Relaxed point defects in K2Sn2O3 (R-3m)

Each is one defect in a periodic cell, named by the atoms that it adds and removes. Nearby atoms may have rearranged, and its site needn't be the most stable one. Unless it was free, the lattice is the bulk crystal's, which may come from another functional.

One Sn vacancy (K16O24Sn15, charge -2), loosely relaxed in r2SCAN:
55
Lattice="-6.0136 3.472 9.5099 -6.0136 -3.472 -9.5099 0 -6.9439 9.5099" pbc="T T T"
K -6.012 -3.475 -9.473
K -6.018 -6.556 -4.814
K -8.683 -1.931 -4.82
K -3.354 -1.928 -4.807
K -6.011 -3.479 -2.841
Sn -6.003 -6.942 -1.064
Sn -3.011 -1.756 -1.056
Sn -9.005 -1.745 -1.08
O -4.535 -7.839 0.041
K -8.999 -5.204 -0.004
O -6.015 -5.229 0.036
K -3.024 -5.199 0.005
O -10.531 -2.584 0.001
O -7.53 -2.601 0.024
O -1.487 -2.567 0.04
O -9.045 -0.005 0.006
K -6.007 -0.028 -0.002
O -2.982 0 0.001
O -4.486 -2.6 0.065
Sn -6.024 -3.475 1.076
K -6.011 -7.045 2.513
K -9.098 -1.69 2.498
K -2.924 -1.69 2.513
Sn -9.055 -5.228 3.654
Sn -2.977 -5.221 3.66
Sn -6.012 0.039 3.657
O -7.515 -6.009 4.69
O -4.509 -6.013 4.707
O -8.96 -3.511 4.713
K -6.018 -3.467 4.712
O -3.077 -3.509 4.728
O -7.454 -0.902 4.709
O -4.571 -0.9 4.707
O -10.527 -6.082 4.779
O -1.499 -6.073 4.771
O -6.017 1.741 4.783
O -6.016 -8.499 4.894
O -10.375 -0.96 4.851
O -1.662 -0.967 4.882
Sn -6.023 -6.811 5.869
Sn -8.925 -1.79 5.857
Sn -3.123 -1.79 5.876
K -9.025 -5.206 7.071
K -3.013 -5.208 7.072
K -6.022 -0.002 7.071
Sn -6.016 -3.47 8.405
O -1.496 -4.358 9.512
O -7.525 -4.329 9.501
O -4.51 -4.342 9.492
O -6.028 -1.738 9.507
Sn -9.005 -5.208 10.586
Sn -3.022 -5.202 10.578
Sn -6.004 -0.013 10.586
K -6.015 -3.468 11.932
Sn -6.021 -3.466 15.349

One interstitial O atom (K16O25Sn16, charge -2), loosely relaxed in r2SCAN:
57
Lattice="-6.0136 3.472 9.5099 -6.0136 -3.472 -9.5099 0 -6.9439 9.5099" pbc="T T T"
Sn -6.008 -3.532 -5.791
K -8.972 -1.732 -4.679
K -3.061 -1.888 -4.611
O -6.086 -1.827 -4.632
K -5.849 -3.539 -2.345
O -3.008 -3.47 -2.34
Sn -3.025 -1.731 -1.126
Sn -5.988 -6.948 -1.014
Sn -8.969 -1.709 -1.015
K -2.949 -5.052 -0.077
O -7.564 -2.895 -0.123
O -10.554 -2.486 0.027
K -0.169 -0.017 0.028
O -7.57 -7.662 0.066
O -4.58 -2.465 0.052
O -1.539 -2.539 0.1
O -5.724 -5.29 0.166
O -8.694 -0.086 0.203
O -2.956 0.112 0.331
Sn -6.012 -3.474 1.091
K -5.967 -7.012 2.425
K -3.051 -1.689 2.355
K -8.983 -1.784 2.474
Sn -9.006 -5.344 3.569
Sn -3.013 -5.207 3.739
Sn -6.011 -0.005 3.734
O -9.059 -3.586 4.497
O -7.434 -6.092 4.696
O -3.362 -3.423 4.677
O -1.477 -1.036 4.744
O -10.494 -0.935 4.719
O -4.427 -6.248 4.788
K -11.852 -3.459 4.791
K -6.177 -3.509 4.755
O -7.456 -0.994 4.773
O -1.415 -5.764 4.888
O -4.467 -0.593 4.954
Sn -3.046 -1.77 5.841
Sn -6.011 -6.973 5.865
Sn -9.003 -1.731 5.954
K -9.006 -5.159 7.044
K -6.18 0.067 7.168
K -3.019 -5.258 7.278
Sn -6.028 -3.439 8.457
O -10.604 -4.664 9.418
O -7.589 -4.233 9.514
O -5.98 -1.671 9.495
K -3.066 -1.747 9.498
K -5.865 -6.894 9.572
O -4.581 -4.33 9.588
Sn -9.022 -5.214 10.594
Sn -6.024 0.062 10.609
Sn -3.029 -5.067 10.753
K -6.062 -3.419 11.902
O -6.291 -5.13 14.163
O -4.447 -2.756 14.274
Sn -6.036 -3.47 15.339

One interstitial O atom (K16O25Sn16, charge -1, atomic moments summing to 0.7 μB), loosely relaxed in r2SCAN:
57
Lattice="-6.0136 3.472 9.5099 -6.0136 -3.472 -9.5099 0 -6.9439 9.5099" pbc="T T T"
Sn -6.016 -3.51 -5.8
K -8.964 -1.72 -4.676
K -3.058 -1.857 -4.639
O -6.093 -1.811 -4.639
K -5.869 -3.532 -2.348
O -3.011 -3.468 -2.342
Sn -5.991 -6.929 -1.004
Sn -3.03 -1.753 -1.038
Sn -8.984 -1.713 -1.022
O -7.574 -2.911 -0.143
O -10.568 -2.485 0.027
K -0.106 -0.038 0.005
O -7.578 -7.669 0.058
O -4.586 -2.443 0.113
O -5.709 -5.294 0.205
O -1.551 -2.55 0.151
O -8.711 -0.09 0.211
Sn -6.046 -3.478 1.104
K -5.974 -6.996 2.439
K -8.992 -1.794 2.441
K -3.04 -1.693 2.386
Sn -9.007 -5.274 3.66
Sn -2.996 -5.205 3.734
Sn -5.982 0.003 3.72
O -7.429 -6.055 4.722
O -9.095 -3.546 4.708
O -3.346 -3.409 4.663
O -7.451 -1.019 4.713
O -1.466 -1.029 4.741
O -10.479 -0.934 4.676
O -10.45 -6.219 4.785
O -4.408 -6.244 4.801
K -6.115 -3.504 4.771
K -11.915 -3.441 4.813
O -1.409 -5.751 4.912
O -4.458 -0.571 4.97
Sn -3.036 -1.757 5.845
Sn -5.999 -6.966 5.867
Sn -8.997 -1.723 5.87
K -9.015 -5.183 7.099
K -3.013 -5.228 7.22
K -6.161 0.054 7.173
Sn -6.036 -3.451 8.45
O -10.609 -4.67 9.39
O -7.604 -4.23 9.506
K -3.073 -1.756 9.502
O -5.967 -1.689 9.497
K -8.964 -1.624 9.456
K -5.929 -6.905 9.557
O -2.919 -6.875 9.624
O -4.586 -4.365 9.569
Sn -9.04 -5.21 10.596
Sn -6.006 0.033 10.621
Sn -3.028 -5.144 10.664
K -6.056 -3.423 11.889
O -6.307 -5.12 14.119
Sn -6.04 -3.487 15.332

One interstitial K atom (K17O24Sn16, charge +1), loosely relaxed in r2SCAN:
57
Lattice="-6.0136 3.472 9.5099 -6.0136 -3.472 -9.5099 0 -6.9439 9.5099" pbc="T T T"
Sn -5.725 -3.665 -5.752
O -4.352 -3.979 -4.316
K -6.091 -3.497 -2.326
Sn -5.953 -6.944 -1.222
Sn -9.03 -1.708 -1.018
Sn -2.976 -1.64 -0.975
O -6.136 -5.238 -0.077
K -3.092 -5.228 -0.087
K -8.971 -5.1 -0.123
O -4.546 -2.638 -0.093
K -6.076 -0.047 -0.064
K -5.997 -10.389 0.007
O -4.645 -7.867 0.074
O -7.566 -2.6 0.087
O -2.911 -0.072 0.415
Sn -6.028 -3.522 1.038
K -6.136 -6.975 2.245
K -3.061 -2.404 2.243
K -8.917 -1.714 2.359
K -2.601 0.307 3.038
Sn -3.058 -5.413 3.553
Sn -8.995 -5.173 3.671
Sn -5.959 -0.004 3.695
O -6.516 -8.789 4.4
O -4.514 -6.431 4.548
O -9.184 -3.349 4.59
O -1.286 -1.271 4.626
O -4.319 -0.861 4.604
O -3.188 -3.67 4.674
K -6.009 -3.539 4.719
O -10.524 -6.036 4.757
O -7.387 -0.945 4.795
K -8.835 1.691 4.818
O -7.527 -5.949 4.903
O -5.903 1.693 4.862
K -9.176 -8.313 5.143
Sn -6.057 -7.179 5.659
Sn -2.931 -1.908 5.719
Sn -8.915 -1.784 5.892
K -3.063 -5.367 6.841
K -5.939 -0.03 7.139
K -9.031 -5.156 7.16
Sn -6.156 -3.399 8.294
O -4.683 -4.711 8.827
O -1.619 -4.392 8.983
O -7.575 0.639 9.439
O -8.969 -6.883 9.491
O -7.594 -4.193 9.532
O -5.694 -1.833 9.545
O -4.566 0.953 9.527
Sn -3.184 -4.946 10.147
Sn -9.05 -5.161 10.606
Sn -5.994 -0.068 10.563
K -6 -3.485 11.853
O -7.512 -2.715 14.117
K -5.994 -0.171 14.183
Sn -6.044 -3.436 15.328

One interstitial Sn atom (K16O24Sn17, charge +2), loosely relaxed in r2SCAN:
57
Lattice="-6.0136 3.472 9.5099 -6.0136 -3.472 -9.5099 0 -6.9439 9.5099" pbc="T T T"
Sn -5.947 -3.461 -5.815
O -7.477 -4.301 -4.681
K -8.896 -1.715 -4.683
O -5.837 -1.742 -4.719
K -6.051 -3.509 -2.454
Sn -5.986 -6.887 -1.12
Sn -9.254 -1.694 -1.137
Sn -3.112 -1.734 -0.752
O -7.737 -2.813 -0.312
O -5.798 -5.071 -0.144
K -6.007 -10.29 0.032
O -7.53 -7.555 0.032
O -9.004 -0.098 0.1
O -4.652 -2.275 0.618
O -1.985 -2.828 0.718
Sn -6.44 -3.54 1.039
Sn -3.568 -3.783 1.828
K -5.858 -6.902 2.375
K -9.128 -1.759 2.353
K -2.905 -0.866 2.527
Sn -8.965 -5.331 3.579
Sn -6.016 0.062 3.666
Sn -2.651 -5.627 3.92
O -3.04 -3.346 3.872
O -9.012 -3.568 4.615
O -7.387 -6.1 4.654
K -6.044 -3.559 4.674
O -7.464 -0.958 4.663
O -10.478 -0.928 4.701
K -11.875 -3.485 4.751
O -4.446 -0.678 4.807
O -4.36 -5.986 4.947
K -9.033 1.524 4.91
O -1.325 -5.684 5.429
Sn -3.017 -1.941 5.544
Sn -8.966 -1.853 5.707
Sn -5.953 -6.936 5.847
K -6.044 -0.044 7.031
K -8.982 -5.291 7.061
K -3.057 -5.191 7.316
Sn -6.031 -3.558 8.374
K -8.929 -2.204 9.026
K -3.155 -1.767 9.262
O -6.163 -1.704 9.289
O -4.856 0.991 9.423
K -6.15 -6.918 9.54
O -2.822 -6.833 9.53
O -7.504 -4.457 9.486
O -10.534 -4.398 9.459
O -4.509 -4.257 9.528
Sn -9.047 -5.251 10.601
Sn -2.964 -5.007 10.602
Sn -6.018 -0.167 10.633
K -5.938 -3.591 11.843
O -6.312 -5.132 14.225
O -4.426 -2.759 14.196
Sn -5.849 -3.542 15.448

One interstitial Sn atom (K16O24Sn17, charge +1, atomic moments summing to 0.5 μB), loosely relaxed in r2SCAN:
57
Lattice="-6.0136 3.472 9.5099 -6.0136 -3.472 -9.5099 0 -6.9439 9.5099" pbc="T T T"
K -6 -3.485 -9.446
Sn -5.993 -3.431 -5.844
O -7.526 -4.221 -4.681
K -9 -1.732 -4.696
K -5.982 -3.493 -2.447
Sn -9.116 -1.758 -1.158
Sn -6.008 -6.958 -1.103
Sn -3.002 -1.628 -0.822
O -7.552 -2.737 -0.262
O -5.736 -5.14 -0.193
K -6.113 -0.032 0.04
O -7.536 -7.516 0.117
O -8.995 -0.13 0.061
O -4.507 -2.329 0.406
O -1.714 -2.431 0.638
Sn -6.164 -3.551 1.031
Sn -3.119 -3.844 1.798
K -9.066 -1.864 2.283
K -5.913 -6.905 2.369
K -3.018 -0.867 2.494
Sn -9.016 -5.344 3.591
Sn -6.042 0.031 3.654
Sn -2.96 -5.697 4.032
O -2.963 -3.393 3.954
O -9.053 -3.583 4.637
O -10.526 -0.953 4.624
O -7.52 -0.968 4.617
O -5.774 -8.644 4.735
O -7.462 -6.139 4.68
K -6.046 -3.56 4.665
O -4.508 -0.756 4.81
K -9.034 1.49 4.902
O -4.516 -5.847 5.316
O -1.413 -5.788 5.315
Sn -3.011 -1.93 5.548
Sn -9.025 -1.843 5.677
Sn -6.092 -6.996 5.931
K -6.063 -0.022 7.039
K -9.031 -5.34 7.071
K -2.979 -5.075 7.366
Sn -6.047 -3.543 8.394
K -9.012 -2.264 8.981
O -6.273 -1.664 9.198
K -3.064 -1.673 9.342
O -10.547 -4.493 9.438
O -4.681 0.873 9.383
O -2.964 -6.707 9.512
O -7.499 -4.468 9.535
O -4.497 -4.057 9.599
Sn -9.052 -5.313 10.598
Sn -3.016 -4.95 10.648
Sn -5.991 -0.177 10.585
K -6.085 -3.5 11.897
O -6.292 -5.173 14.233
O -4.486 -2.75 14.23
K -5.963 -0.06 14.185
Sn -5.922 -3.553 15.452

O in place of one K atom (K15O25Sn16, charge +1), loosely relaxed in r2SCAN:
56
Lattice="-6.0136 3.472 9.5099 -6.0136 -3.472 -9.5099 0 -6.9439 9.5099" pbc="T T T"
Sn -6.063 -3.822 -5.709
O -7.35 -4.52 -4.406
K -5.964 -3.518 -2.271
Sn -6.06 -6.94 -1.158
Sn -8.989 -1.603 -1.152
Sn -3.096 -1.616 -1.179
O -7.411 -2.452 -0.183
O -4.467 -7.624 -0.092
O -6.066 -5.141 -0.106
K -3.13 -5.136 -0.012
O -4.436 -2.63 -0.01
K -8.955 -5.133 0.058
O -10.278 -2.615 0.141
Sn -6.039 -3.402 0.994
K -6.038 -6.853 2.127
K -8.855 -1.684 2.3
K -3.121 -1.749 2.296
O -0.285 -1.869 2.48
Sn -9.019 -5.29 3.717
Sn -3.056 -5.256 3.664
Sn -6.001 -0.042 3.654
O -6.345 -8.818 3.9
O -10.26 -0.621 4.471
O -4.585 -6.235 4.643
O -4.323 -0.747 4.59
O -9.117 -3.472 4.676
O -1.562 -6.087 4.791
K -6.062 -3.62 4.793
O -3.171 -3.526 4.778
O -7.331 -1.07 4.839
O -6.078 1.686 4.779
O -7.547 -6.083 4.94
Sn -6.057 -7.327 5.507
Sn -9.023 -1.745 5.749
Sn -3.121 -1.797 5.865
K -5.985 0.078 6.977
K -3.056 -5.179 7.144
K -9.09 -5.138 7.137
Sn -6.069 -3.025 8.827
O -7.547 0.791 9.197
O -8.812 -6.803 9.371
K -6.039 -6.751 9.43
O -1.62 -4.176 9.437
O -3.217 -6.876 9.451
O -4.576 -4.196 9.522
O -7.538 -4.127 9.666
O -5.987 -1.511 10.417
Sn -6.026 0.464 10.363
Sn -9.113 -5.147 10.539
Sn -3.027 -5.143 10.534
K -6.045 -3.586 12.067
K -8.912 -5.181 14.171
K -3.126 -5.202 14.195
K -6.082 -0.216 14.201
O -4.549 -2.642 14.29
Sn -6.063 -3.497 15.406

O in place of one K atom (K15O25Sn16, charge -1), loosely relaxed in r2SCAN:
56
Lattice="-6.0136 3.472 9.5099 -6.0136 -3.472 -9.5099 0 -6.9439 9.5099" pbc="T T T"
Sn -5.881 -3.426 -5.963
Sn -6.009 -6.839 -1.093
Sn -3.015 -1.736 -1.125
Sn -8.912 -1.786 -1.048
O -7.398 -7.923 -0.009
K -3.053 -5.212 -0.036
O -10.413 -2.693 0.048
K -8.952 -5.175 0.064
O -4.34 -2.683 0.098
O -6.114 -5.236 0.162
O -7.431 -2.347 0.226
Sn -5.951 -3.442 1.101
K -2.928 -1.659 2.175
K -5.971 -6.915 2.322
K -8.943 -1.749 2.389
Sn -2.985 -5.215 3.631
Sn -8.947 -5.211 3.73
Sn -5.865 -0.002 3.819
O -3.352 -3.322 4.391
O -1.477 -0.893 4.426
O -5.996 -8.599 4.535
O -10.35 -0.808 4.561
K -9.025 1.715 4.732
K -8.856 -8.618 4.802
O -10.423 -6.181 4.77
O -4.39 -6.09 4.822
O -1.375 -5.719 4.796
O -9.047 -3.471 4.817
K -6.062 -3.534 4.803
K -11.896 -3.373 4.828
O -7.359 -0.957 4.818
O -7.435 -6 4.859
O -4.395 -0.512 5.252
Sn -2.873 -1.753 5.518
Sn -5.929 -7.014 5.827
Sn -9.012 -1.674 5.834
K -9.014 -5.167 7.157
K -2.961 -5.057 7.156
O -2.293 -2.437 7.2
K -6.048 0.075 7.251
Sn -5.951 -3.434 8.475
O -9.122 -6.891 9.346
K -11.961 -6.866 9.413
O -3.164 -6.883 9.383
K -5.979 -6.931 9.522
O -7.405 -4.428 9.504
O -6.178 -1.676 9.507
O -7.384 1.1 9.471
O -10.421 -4.207 9.563
O -4.449 -4.148 9.663
Sn -8.983 -5.231 10.549
Sn -2.95 -5.207 10.562
Sn -6.012 0.064 10.589
K -5.997 -3.415 11.877
O -6.237 -5.106 14.141
Sn -6.026 -3.418 15.309

O in place of one K atom (K15O25Sn16, charge -3), loosely relaxed in r2SCAN:
56
Lattice="-6.0136 3.472 9.5099 -6.0136 -3.472 -9.5099 0 -6.9439 9.5099" pbc="T T T"
Sn -6.083 -3.48 -6.028
O -5.972 -1.819 -4.718
K -5.988 -3.536 -2.505
Sn -6.061 -7.029 -1.083
Sn -9.103 -1.719 -1.084
Sn -3.008 -1.713 -1.079
O -7.411 -2.546 -0.302
O -6.058 -5.221 -0.1
K -3.043 -5.202 0.024
O -4.44 -2.716 0.015
O -8.894 -0.019 0.023
O -3.223 -0.016 0.007
O -10.37 -2.785 0.108
Sn -6.09 -3.464 0.945
K -6.1 -7.185 2.276
K -2.937 -1.61 2.318
K -9.139 -1.698 2.455
O -1.661 0.9 2.496
Sn -6.031 -0.007 3.645
Sn -9.009 -5.283 3.678
Sn -2.987 -5.266 3.686
O -7.24 -5.963 4.457
K -6.028 -3.457 4.674
O -3.195 -3.508 4.722
K -11.928 -3.35 4.728
O -4.45 -0.773 4.686
K -2.944 1.639 4.675
O -9.031 -3.569 4.8
O -7.431 -0.987 4.775
O -1.411 -1.04 4.752
K -9.126 1.526 4.759
O -10.271 -6.307 4.944
O -4.232 -6.319 4.93
O -10.423 -0.924 4.975
Sn -5.997 -6.975 5.756
Sn -3.015 -1.758 5.775
Sn -8.941 -1.829 5.931
K -6.017 0.027 7.123
K -2.949 -5.257 7.202
K -9.034 -5.232 7.198
Sn -6.155 -3.401 8.361
O -4.56 -4.334 9.064
K -6.007 -6.844 9.443
O -7.508 0.769 9.368
O -10.459 -4.236 9.478
O -1.615 -4.249 9.51
K -3.099 -1.873 9.481
O -7.516 -4.363 9.606
O -6.008 -1.752 9.613
Sn -9.085 -5.235 10.603
Sn -6.043 0.057 10.587
Sn -3.052 -5.228 10.655
K -5.962 -3.52 11.793
O -7.229 -2.352 14.058
O -6.174 -5.211 14.23
Sn -6.023 -3.462 15.307

O in place of one K atom (K15O25Sn16, charge -2, atomic moments summing to 0.7 μB), relaxed in r2SCAN:
56
Lattice="-6.0136 3.472 9.5099 -6.0136 -3.472 -9.5099 0 -6.9439 9.5099" pbc="T T T"
Sn -6.081 -3.463 -5.929
O -5.997 -1.798 -4.692
K -5.993 -3.527 -2.467
Sn -6.028 -7.022 -1.107
Sn -9.085 -1.73 -1.098
Sn -3.006 -1.745 -1.106
O -7.419 -2.567 -0.252
O -6.037 -5.228 -0.105
K -3.03 -5.214 0.012
O -4.435 -2.709 0.02
O -8.891 -0.026 0.003
O -3.206 -0.03 -0.047
O -10.382 -2.784 0.069
Sn -6.066 -3.485 0.966
K -6.08 -7.143 2.29
K -2.939 -1.637 2.321
K -9.103 -1.718 2.388
Sn -6.009 -0.009 3.648
Sn -9.024 -5.268 3.679
Sn -3 -5.256 3.674
O -7.299 -5.981 4.511
K -6.024 -3.469 4.691
O -3.156 -3.489 4.7
K -11.977 -3.398 4.714
O -7.457 -0.974 4.723
O -4.474 -0.785 4.75
K -9.088 1.605 4.749
K -2.952 1.657 4.694
O -9.045 -3.548 4.786
O -1.434 -1.004 4.77
O -10.469 -0.899 4.846
O -10.324 -6.28 4.903
O -4.298 -6.266 4.899
Sn -6.014 -6.955 5.787
Sn -3.015 -1.764 5.797
Sn -8.976 -1.792 5.852
K -6.003 0.023 7.124
K -9.035 -5.242 7.18
K -2.965 -5.23 7.157
Sn -6.1 -3.449 8.449
O -4.51 -4.349 9.289
O -7.501 0.764 9.347
K -6.025 -6.917 9.465
O -10.445 -4.245 9.457
O -1.59 -4.245 9.476
K -3.048 -1.816 9.485
O -7.501 -4.371 9.636
O -6.007 -1.767 9.621
Sn -2.974 -5.275 10.548
Sn -9.092 -5.254 10.592
Sn -6.037 0.059 10.567
K -5.967 -3.507 11.85
O -1.667 -6.036 11.96
O -7.299 -2.399 14.112
O -6.156 -5.211 14.223
Sn -6.031 -3.475 15.328

O in place of one Sn atom (K16O25Sn15, charge -2), loosely relaxed in r2SCAN:
56
Lattice="-6.0136 3.472 9.5099 -6.0136 -3.472 -9.5099 0 -6.9439 9.5099" pbc="T T T"
K -5.97 -3.45 -9.352
K -8.484 -2.149 -4.924
K -3.399 -2.134 -4.913
K -6.011 -6.734 -4.802
O -5.933 -1.807 -4.335
K -5.924 -3.771 -2.69
Sn -5.989 -7.008 -1.104
Sn -8.978 -1.819 -1.092
Sn -2.982 -1.798 -1.037
O -5.93 -5.178 -0.178
O -7.413 -2.494 0.025
K -5.999 -0.05 0.005
O -4.593 -7.873 0.124
O -10.415 -2.637 0.141
O -1.371 -2.343 0.12
O -4.364 -2.574 0.264
Sn -5.989 -3.523 1.05
K -6.063 -6.808 2.313
K -9.055 -1.764 2.53
K -2.834 -1.657 2.547
Sn -6.016 0.028 3.644
O -5.941 -8.896 3.699
Sn -9.054 -5.349 3.671
Sn -3.03 -5.309 3.689
O -3.299 -3.496 4.536
O -4.654 -6.06 4.675
O -8.691 -3.624 4.656
K -6.002 -3.48 4.67
O -4.464 -0.676 4.736
O -7.663 -6.363 4.758
O -7.389 -0.903 4.817
O -10.325 -1.186 4.918
O -1.599 -5.928 5.002
O -1.601 -1.183 5.072
Sn -6.062 -6.84 5.907
Sn -8.825 -1.95 5.892
Sn -3.22 -1.89 5.875
K -9.071 -5.285 7.071
K -3.095 -5.181 7.106
K -5.996 0.074 7.051
Sn -6.049 -3.497 8.377
O -9.039 -6.929 9.325
O -3.077 -6.858 9.269
O -6.121 -1.654 9.288
O -7.598 -4.247 9.499
O -1.59 -4.235 9.461
K -9.033 -1.795 9.517
K -3.013 -1.771 9.498
O -4.586 -4.248 9.627
Sn -3.039 -5.228 10.53
Sn -9.002 -5.28 10.558
Sn -6 -0.055 10.557
K -6.075 -3.442 11.863
O -6.162 -5.083 14.054
O -4.663 -2.414 14.299
Sn -6.063 -3.493 15.332

O in place of one Sn atom (K16O25Sn15, charge -1, atomic moments summing to 0.8 μB), loosely relaxed in r2SCAN:
56
Lattice="-6.0136 3.472 9.5099 -6.0136 -3.472 -9.5099 0 -6.9439 9.5099" pbc="T T T"
K -8.376 -2.214 -4.845
K -3.234 -2.065 -4.836
K -6.048 -6.67 -4.748
O -5.804 -1.749 -4.287
O -7.634 -4.667 -3.983
K -5.786 -3.672 -2.528
Sn -5.983 -6.994 -1.098
Sn -9.032 -1.771 -1.079
Sn -2.953 -1.774 -1.021
O -7.262 -2.45 -0.323
O -6.043 -5.227 -0.06
O -4.544 -7.839 0.101
O -9.11 -0.054 0.054
K -5.986 -10.31 0.175
O -10.279 -2.829 0.179
O -4.261 -2.769 0.204
Sn -6.036 -3.441 0.964
K -6.094 -6.799 2.295
K -2.888 -1.634 2.41
K -9.11 -1.734 2.539
Sn -6.019 0.041 3.635
Sn -9.067 -5.361 3.676
Sn -3.05 -5.299 3.655
O -5.799 -8.839 3.774
O -3.225 -3.422 4.388
K -6.045 -3.469 4.549
O -4.768 -5.893 4.591
O -4.386 -0.629 4.629
O -7.754 -6.443 4.809
O -8.765 -3.685 4.769
O -7.316 -1.017 4.789
O -10.291 -1.138 4.933
O -1.728 -5.986 5.034
Sn -3.369 -1.957 5.832
Sn -6.066 -6.748 5.88
Sn -8.801 -1.955 5.884
K -9.127 -5.331 7.106
K -6.012 0.095 7.055
K -3.102 -5.22 7.167
Sn -6.058 -3.461 8.32
O -6.217 -1.679 9.308
O -3.175 -6.907 9.432
O -7.536 -4.394 9.39
O -1.543 -4.374 9.425
K -2.948 -1.788 9.427
K -6.039 -6.915 9.48
O -4.545 -4.19 9.518
K -9.059 -1.832 9.523
O -7.277 1.182 9.544
Sn -3.074 -5.178 10.54
Sn -5.986 -0.06 10.543
Sn -8.98 -5.227 10.589
K -6.076 -3.46 11.846
O -6.295 -5.137 14.129
O -4.771 -2.443 14.126
Sn -6.101 -3.465 15.291

K in place of one O atom (K17O23Sn16, charge +1, atomic moments summing to 1.2 μB), relaxed in r2SCAN:
56
Lattice="-6.0136 3.472 9.5099 -6.0136 -3.472 -9.5099 0 -6.9439 9.5099" pbc="T T T"
Sn -5.925 -3.542 -5.831
O -5.791 -1.864 -4.67
K -5.87 -3.635 -2.459
Sn -8.861 -2.226 -1.437
Sn -3.082 -1.671 -1.129
Sn -5.919 -7 -1.005
K -2.994 -4.813 -0.081
O -4.632 -2.552 -0.135
K -8.966 -5.321 0.037
O -5.985 -5.236 0.062
O -1.584 -2.455 0.072
O -7.67 -2.494 0.233
K -9.685 -0.218 0.784
Sn -6.012 -3.442 1.081
K -6.079 -6.993 2.437
K -3.02 -1.688 2.427
K -8.803 -2.204 2.713
Sn -3.029 -5.09 3.617
Sn -5.995 -0.025 3.687
Sn -8.944 -5.307 3.793
O -4.525 -6.079 4.621
K -0.032 -3.509 4.749
O -10.488 -1.142 4.661
O -1.46 -0.909 4.705
K -3.003 1.676 4.673
O -7.542 -6.376 4.78
O -10.527 -6.093 4.79
K -5.911 -3.478 4.815
O -7.483 -0.946 4.772
O -4.475 -0.79 4.83
O -3.052 -3.458 4.863
O -8.799 -3.621 4.977
Sn -5.907 -7.015 5.825
Sn -8.98 -1.79 5.893
Sn -2.963 -1.689 5.881
K -6.087 0.029 7.049
K -9.005 -5.303 7.137
K -3.056 -5.128 7.067
Sn -6.026 -3.411 8.412
O -4.599 1.042 9.184
K -0.435 -6.88 9.335
O -7.541 -4.489 9.314
O -3.182 -6.854 9.409
O -1.552 -4.326 9.432
K -6.012 -6.888 9.499
O -6.186 -1.665 9.483
O -10.589 -4.678 9.639
O -4.555 -4.183 9.604
Sn -5.97 0.125 10.46
Sn -3.063 -5.162 10.562
Sn -8.91 -4.273 10.828
K -5.877 -3.333 11.929
O -7.501 -2.558 14.101
K -8.96 -5.2 14.229
O -6.063 -5.199 14.219
Sn -6.096 -3.454 15.285

K in place of one O atom (K17O23Sn16, charge +3), relaxed in r2SCAN:
56
Lattice="-6.0136 3.472 9.5099 -6.0136 -3.472 -9.5099 0 -6.9439 9.5099" pbc="T T T"
Sn -5.964 -3.49 -5.854
O -7.485 -4.351 -4.773
O -5.98 -1.766 -4.759
K -2.994 -1.784 -4.624
K -5.829 -3.549 -2.465
Sn -8.979 -2.611 -1.598
Sn -3.022 -1.72 -1.089
Sn -5.953 -6.99 -0.988
K -3.011 -4.905 -0.1
O -7.601 -2.488 -0.125
O -6.033 -5.204 0.004
O -4.542 -2.59 -0.017
O -1.52 -2.576 0.019
K -9.139 -0.049 0.118
O -4.495 -7.939 0.217
Sn -6.087 -3.428 1.017
K -3.019 -1.741 2.373
K -6.203 -6.907 2.469
K -8.986 -2.025 2.584
Sn -9.02 -5.253 3.734
Sn -3.019 -5.228 3.726
Sn -6.023 -0.002 3.668
O -4.538 -6.088 4.732
O -10.502 -0.936 4.719
O -7.518 -0.924 4.71
O -10.51 -6.09 4.837
O -7.542 -6.115 4.822
O -8.998 -3.509 4.808
K -6 -3.492 4.782
O -3.029 -3.47 4.773
O -4.516 -0.834 4.782
O -6.052 1.728 4.755
Sn -6.016 -6.986 5.847
Sn -9.008 -1.741 5.84
Sn -2.993 -1.692 5.779
K -9.02 -5.032 7.014
K -6.19 -0.044 7.046
K -3.027 -5.183 7.137
Sn -6.107 -3.507 8.517
O -4.505 0.993 9.215
K -5.802 -6.943 9.508
O -3.046 -6.933 9.498
K -0.312 -6.921 9.502
O -4.537 -4.331 9.513
O -1.519 -4.347 9.517
O -6.045 -1.728 9.528
K -3.019 -2.009 9.626
O -7.582 -4.452 9.71
Sn -5.936 0.076 10.488
Sn -3.042 -5.213 10.594
Sn -9.037 -4.294 11.101
K -5.846 -3.411 11.983
K -3.006 -5.193 14.122
O -7.493 -2.594 14.223
K -6.014 -0.013 14.267
Sn -6.036 -3.488 15.357

K in place of one O atom (K17O23Sn16, charge -1), relaxed in r2SCAN:
56
Lattice="-6.0136 3.472 9.5099 -6.0136 -3.472 -9.5099 0 -6.9439 9.5099" pbc="T T T"
Sn -5.967 -3.547 -5.825
K -8.985 -1.774 -4.77
O -5.942 -1.785 -4.782
O -7.487 -4.375 -4.729
K -5.912 -3.615 -2.431
Sn -8.895 -2.378 -1.53
Sn -3.061 -1.724 -1.091
Sn -5.927 -7.005 -0.987
O -4.587 -2.596 -0.057
O -6.063 -5.204 0.028
K -3.008 -4.914 -0.021
O -1.525 -2.524 0.025
O -7.588 -2.338 0.159
K -9.449 -0.099 0.323
Sn -6.08 -3.42 1.084
K -6.052 -6.948 2.42
K -3.016 -1.737 2.486
K -8.919 -1.948 2.621
Sn -3.03 -5.1 3.526
Sn -8.972 -5.243 3.695
Sn -5.957 -0.034 3.737
O -4.493 -6.07 4.646
O -7.5 -6.156 4.755
O -8.941 -3.533 4.835
K -5.902 -3.479 4.782
O -2.996 -3.468 4.786
K -0.06 -3.492 4.755
O -10.508 -0.991 4.789
O -7.463 -0.942 4.816
O -6.024 1.728 4.787
O -4.477 -0.846 4.92
Sn -5.936 -6.977 5.798
Sn -8.98 -1.778 5.9
Sn -2.95 -1.773 5.976
K -8.999 -5.241 7.048
K -3.05 -5.15 7.025
K -6.036 0.022 7.11
Sn -6.101 -3.477 8.425
K -0.365 -6.923 9.432
O -7.578 -4.573 9.365
O -4.542 1.013 9.359
K -5.997 -6.923 9.517
O -3.114 -6.915 9.473
O -1.543 -4.352 9.478
O -4.572 -4.288 9.53
K -3.009 -1.884 9.499
O -6.151 -1.738 9.529
O -10.601 -4.621 9.678
Sn -5.961 0.063 10.524
Sn -3.073 -5.185 10.569
Sn -8.911 -4.366 10.998
K -5.917 -3.411 11.917
O -7.495 -2.58 14.045
O -4.518 -2.6 14.221
K -8.995 -5.209 14.256
Sn -6.079 -3.419 15.274
